Relaxed crystal structures

Ag2CdSnSeS3 (Cm), relaxed in HSE06+D3:
{"group": "Cm", "cell": {"a": 8.147, "b": 8.03, "c": 7.21, "beta": 124.14}, "sites": [["Ag", "4b", 0, 0.2334, 0], ["Cd", "2a", 0.4908, 0, 0.4826], ["Sn", "2a", 0.9884, 0, 0.4871], ["Se", "2a", 0.3602, 0, 0.7428], ["S", "2a", 0.8652, 0, 0.7202], ["S", "4b", 0.3707, 0.2613, 0.2451]]}

Ag2CdSnSeS3 (P1), relaxed in HSE06+D3:
{"group": "P1", "cell": {"a": 5.831, "b": 5.909, "c": 7.025, "alpha": 65.23, "beta": 65.35, "gamma": 89.66}, "sites": [["Ag", "1a", 0, 0, 0], ["Ag", "1a", 0.7235, 0.2688, 0.5327], ["Cd", "1a", 0.2496, 0.7508, 0.5177], ["Sn", "1a", 0.4998, 0.5089, 0.0153], ["Se", "1a", 0.1201, 0.1439, 0.2628], ["S", "1a", 0.6164, 0.6301, 0.2533], ["S", "1a", 0.3867, 0.8643, 0.7671], ["S", "1a", 0.8602, 0.3918, 0.7751]]}

Cu3TaTe3S (R3m), relaxed in HSE06+D3:
{"group": "R3m", "cell": {"a": 8.024, "c": 10.087}, "sites": [["Cu", "9b", 0.1613, 0.8387, 0], ["Ta", "3a", 0, 0, 0.1717], ["Te", "9b", 0.1794, 0.8206, 0.256], ["S", "3a", 0, 0, 0.9438]]}
